Relaxed structures from a DFT study of the reaction In* + GeCl4(g) → [1 Ge in In's place, with 1 Cl adsorbed]* + InCl3(g) at a top In atom (originally bonded to 5 O) on bare bixbyite In2O3(111)

They can include metastable forms and reference structures, such as a clean host or a free molecule. Learned potentials proposed many of the starting structures, and made any amorphous part.

A slab (ClGeIn47O72), relaxed in r2SCAN+rVV10 with the first 40 atoms held:
121
Lattice="14.3236 0 0 -7.1618 12.4046 0 0 0 27.5" pbc="T T F"
O -0.072 6.263 6
O 1.769 9.211 6
O -1.705 9.331 6
O 3.417 6.011 6.369
O -3.668 6.436 6.37
O 0.243 12.359 6.369
O 10.505 0.03 6.508
O 8.788 2.981 6.468
O 1.933 3.287 6.508
O 5.347 3.3 6.468
O 7.343 6.12 6.468
O 9.039 9.083 6.508
In -0.003 8.268 6.784
In 6.966 1.944 6.857
In 9.152 5.06 6.857
In 5.36 5.396 6.857
In -1.804 5.543 6.966
In 3.259 8.071 6.965
In -1.463 11.191 6.966
In 10.611 2.016 7.104
In 3.6 2.203 7.105
In 1.517 5.307 7.093
In 7.267 8.181 7.105
In -3.327 8.433 7.094
In 1.802 11.065 7.093
In 0.326 2.225 7.333
In -5.4 11.005 7.333
In 5.066 11.575 7.333
O 1.904 0.682 7.372
O 12.775 1.308 7.37
O 6.798 10.41 7.373
O 5.116 0.781 7.595
O 11.085 4.04 7.595
O 5.277 7.579 7.595
O -0.346 4.232 7.854
O 3.665 9.989 7.854
O -3.326 10.585 7.854
O 1.596 7.308 8.069
O -1.633 7.364 8.07
O 0.03 10.133 8.069
O 8.803 5.183 8.944
O 7.173 2.222 8.976
O 5.452 5.033 8.967
O 10.511 1.82 9.228
O 3.516 2.383 9.248
O 7.486 8.204 9.235
O 1.91 4.87 9.343
O -3.924 8.287 9.348
O 1.974 11.644 9.353
O 0.309 1.974 9.485
O -5.599 11.149 9.472
O 5.285 11.683 9.473
In 10.533 3.994 9.744
In 5.594 7.143 9.749
In 2.055 0.831 9.827
In 5.367 1.249 9.77
In 6.853 10.222 9.834
In 12.563 1.345 9.891
In -0.019 4.133 9.972
In 7.169 4.161 9.957
In -3.588 10.316 9.96
In 3.576 10.351 9.986
In 1.724 6.921 10.114
In -2.051 7.441 10.113
In 0.309 10.451 10.129
In 8.704 1.153 10.166
In 3.764 4.296 10.16
In 8.973 6.984 10.187
O -1.588 9.524 10.445
O -0.316 6.278 10.477
O 1.911 8.99 10.48
O -1.945 3.388 10.582
O 5.189 9.043 10.582
O -3.251 12.356 10.556
O 10.85 5.884 10.708
O 3.802 6.461 10.684
O 6.839 0.067 10.758
O 8.859 3.288 10.957
O 7.081 6.077 10.986
O 5.497 3.138 11.082
O 1.746 0.948 11.914
O 7.154 10.529 11.889
O 12.707 0.942 11.95
O 0.298 4.031 12.087
O -3.829 10.077 12.079
O 3.502 10.676 12.118
O 9.074 0.815 12.232
O 3.12 4.283 12.236
O 9.208 7.479 12.343
O 0.342 10.201 12.443
In -0.339 6.043 12.615
O 1.527 6.973 12.583
O -1.915 7.582 12.565
In 2.11 9.107 12.639
In -1.758 9.665 12.586
In 10.734 6.07 12.84
In 3.656 6.2 12.801
In -3.756 12.241 12.795
In 1.84 2.79 12.937
In -1.518 2.942 12.884
Ge 5.36 3.134 12.898
In 5.365 9.598 12.852
In 8.998 2.884 13.041
In 8.638 9.472 12.981
In 0.055 12.4 12.956
In 7.369 6.265 13.066
In 0.017 0.003 13.177
In 10.981 0.156 13.162
O 4.008 2.052 13.347
O 6.885 2.267 13.327
O 5.54 4.911 13.332
O -1.94 4.977 13.45
O 3.857 8.159 13.401
O -1.843 11.601 13.406
O 8.982 4.963 13.485
O 10.912 2.27 13.625
O 6.91 8.242 13.552
O 0.161 2.018 13.943
O -5.4 11.365 13.911
O 5.438 11.427 13.966
Cl 1.735 11.836 14.856

A slab (ClGeIn47O72), relaxed in r2SCAN+rVV10 with the first 40 atoms held:
121
Lattice="14.3236 0 0 -7.1618 12.4046 0 0 0 27.5" pbc="T T F"
O -0.072 6.263 6
O 1.769 9.211 6
O -1.705 9.331 6
O 3.417 6.011 6.369
O -3.668 6.436 6.37
O 0.243 12.359 6.369
O 10.505 0.03 6.508
O 8.788 2.981 6.468
O 1.933 3.287 6.508
O 5.347 3.3 6.468
O 7.343 6.12 6.468
O 9.039 9.083 6.508
In -0.003 8.268 6.784
In 6.966 1.944 6.857
In 9.152 5.06 6.857
In 5.36 5.396 6.857
In -1.804 5.543 6.966
In 3.259 8.071 6.965
In -1.463 11.191 6.966
In 10.611 2.016 7.104
In 3.6 2.203 7.105
In 1.517 5.307 7.093
In 7.267 8.181 7.105
In -3.327 8.433 7.094
In 1.802 11.065 7.093
In 0.326 2.225 7.333
In -5.4 11.005 7.333
In 5.066 11.575 7.333
O 1.904 0.682 7.372
O 12.775 1.308 7.37
O 6.798 10.41 7.373
O 5.116 0.781 7.595
O 11.085 4.04 7.595
O 5.277 7.579 7.595
O -0.346 4.232 7.854
O 3.665 9.989 7.854
O -3.326 10.585 7.854
O 1.596 7.308 8.069
O -1.633 7.364 8.07
O 0.03 10.133 8.069
O 5.47 5.024 8.945
O 8.797 5.156 8.942
O 7.183 2.233 8.96
O 10.515 1.812 9.238
O 3.494 2.382 9.238
O 7.486 8.205 9.237
O 1.918 4.865 9.336
O -3.923 8.288 9.351
O 1.981 11.658 9.38
O 0.325 1.986 9.48
O -5.593 11.135 9.478
O 5.273 11.68 9.477
In 5.336 1.281 9.728
In 10.536 3.978 9.741
In 5.611 7.142 9.741
In 2.051 0.814 9.827
In 12.592 1.356 9.842
In 6.849 10.226 9.841
In 7.171 4.15 9.949
In -0.014 4.159 9.986
In -3.558 10.307 9.985
In 3.558 10.326 10.003
In 3.777 4.306 10.119
In 1.726 6.913 10.119
In -2.056 7.437 10.125
In 0.31 10.456 10.128
In 8.704 1.155 10.185
In 8.974 6.974 10.177
O -0.328 6.268 10.483
O 1.895 8.992 10.499
O -1.569 9.538 10.483
O -1.929 3.386 10.581
O 5.182 9.043 10.589
O -3.246 12.359 10.563
O 6.82 0.127 10.672
O 10.811 5.849 10.685
O 3.844 6.439 10.654
O 5.483 3.143 11.048
O 8.855 3.221 10.966
O 7.088 6.058 10.978
O 1.728 0.921 11.91
O 12.759 0.957 11.899
O 7.139 10.524 11.898
O 0.358 4.065 12.105
O -3.801 10.054 12.112
O 3.455 10.678 12.149
O 3.292 4.197 12.269
O 9.184 7.458 12.34
O 8.972 0.761 12.429
O 1.632 6.862 12.372
O -2.011 7.543 12.394
O 0.376 10.396 12.371
In -0.319 6.13 12.671
In 1.997 9.051 12.688
In -1.671 9.603 12.674
In 6.984 0.125 12.791
In 10.732 6.048 12.81
In 3.702 6.212 12.768
In -3.787 12.195 12.8
In 1.851 2.77 12.929
In -1.48 2.98 12.857
Ge 5.214 3.201 12.853
In 5.332 9.59 12.855
In 11.065 0.195 12.991
In 8.636 9.454 12.971
In 8.951 2.888 13.057
In 7.366 6.269 13.059
In -7.135 12.4 13.176
O 6.782 2.31 13.287
O 5.542 4.959 13.338
O 3.971 1.996 13.36
O -1.919 4.99 13.437
O 3.814 8.175 13.402
O 10.915 2.265 13.535
O 8.975 4.95 13.483
O 6.889 8.244 13.547
O -1.879 11.577 13.452
O 0.155 2.013 13.93
O -5.422 11.34 13.925
O 5.41 11.454 13.945
Cl 0.056 8.303 14.542

A slab (ClGeIn47O72), relaxed in r2SCAN+rVV10 with the first 40 atoms held:
121
Lattice="14.3236 0 0 -7.1618 12.4046 0 0 0 27.5" pbc="T T F"
O -0.072 6.263 6
O 1.769 9.211 6
O -1.705 9.331 6
O 3.417 6.011 6.369
O -3.668 6.436 6.37
O 0.243 12.359 6.369
O 10.505 0.03 6.508
O 8.788 2.981 6.468
O 1.933 3.287 6.508
O 5.347 3.3 6.468
O 7.343 6.12 6.468
O 9.039 9.083 6.508
In -0.003 8.268 6.784
In 6.966 1.944 6.857
In 9.152 5.06 6.857
In 5.36 5.396 6.857
In -1.804 5.543 6.966
In 3.259 8.071 6.965
In -1.463 11.191 6.966
In 10.611 2.016 7.104
In 3.6 2.203 7.105
In 1.517 5.307 7.093
In 7.267 8.181 7.105
In -3.327 8.433 7.094
In 1.802 11.065 7.093
In 0.326 2.225 7.333
In -5.4 11.005 7.333
In 5.066 11.575 7.333
O 1.904 0.682 7.372
O 12.775 1.308 7.37
O 6.798 10.41 7.373
O 5.116 0.781 7.595
O 11.085 4.04 7.595
O 5.277 7.579 7.595
O -0.346 4.232 7.854
O 3.665 9.989 7.854
O -3.326 10.585 7.854
O 1.596 7.308 8.069
O -1.633 7.364 8.07
O 0.03 10.133 8.069
O 7.198 2.21 8.965
O 5.472 5.04 8.957
O 8.814 5.157 8.956
O 10.513 1.811 9.236
O 3.501 2.38 9.231
O 7.48 8.198 9.242
O 1.917 4.875 9.322
O -3.916 8.289 9.365
O 1.975 11.661 9.378
O 0.318 1.977 9.474
O -5.596 11.16 9.481
O 5.286 11.68 9.469
In 5.346 1.271 9.735
In 12.584 1.357 9.835
In 10.543 3.987 9.751
In 5.576 7.133 9.779
In 6.858 10.22 9.84
In 2.051 0.848 9.879
In 0.001 4.133 9.972
In 7.179 4.143 9.96
In -3.585 10.324 9.971
In 3.58 10.35 9.974
In 3.781 4.311 10.104
In 1.729 6.916 10.124
In -2.045 7.43 10.121
In 0.31 10.447 10.123
In 8.709 1.149 10.198
In 8.971 6.981 10.195
O 1.898 9.017 10.447
O -0.333 6.255 10.475
O -1.571 9.525 10.472
O -1.931 3.386 10.576
O 5.182 9.049 10.585
O -3.244 12.366 10.577
O 6.822 0.069 10.699
O 10.841 5.876 10.713
O 3.795 6.442 10.737
O 5.542 3.096 11.03
O 8.869 3.215 10.973
O 7.097 6.06 10.981
O 12.748 0.944 11.885
O 7.146 10.521 11.897
O 1.736 0.995 11.963
O 0.366 4.026 12.071
O -3.825 10.076 12.089
O 3.48 10.699 12.107
O 3.366 4.095 12.16
O 8.965 0.728 12.432
O 1.513 6.992 12.43
O 9.206 7.467 12.355
O 0.355 10.261 12.542
In -0.307 6.01 12.637
O -1.899 7.567 12.585
In 2.101 9.084 12.589
In -1.752 9.646 12.61
In 6.977 0.132 12.822
Ge 5.188 3.199 12.827
In 10.735 6.06 12.843
In -3.798 12.256 12.82
In -1.487 2.947 12.855
In 3.548 6.102 12.932
In 5.349 9.568 12.855
In 11.069 0.193 12.998
In 8.634 9.457 12.983
In 1.866 2.859 13.107
In 8.932 2.883 13.068
In 7.333 6.246 13.07
In 0.033 0.007 13.174
O 6.788 2.297 13.285
O 5.541 4.941 13.329
O 4 1.973 13.409
O -1.936 4.957 13.428
O 3.819 8.153 13.375
O 10.895 2.253 13.535
O 8.972 4.953 13.482
O -1.891 11.579 13.455
O 6.903 8.235 13.552
O 0.103 1.999 13.95
O -5.417 11.342 13.928
O 5.41 11.437 13.935
Cl 2.158 4.927 14.803
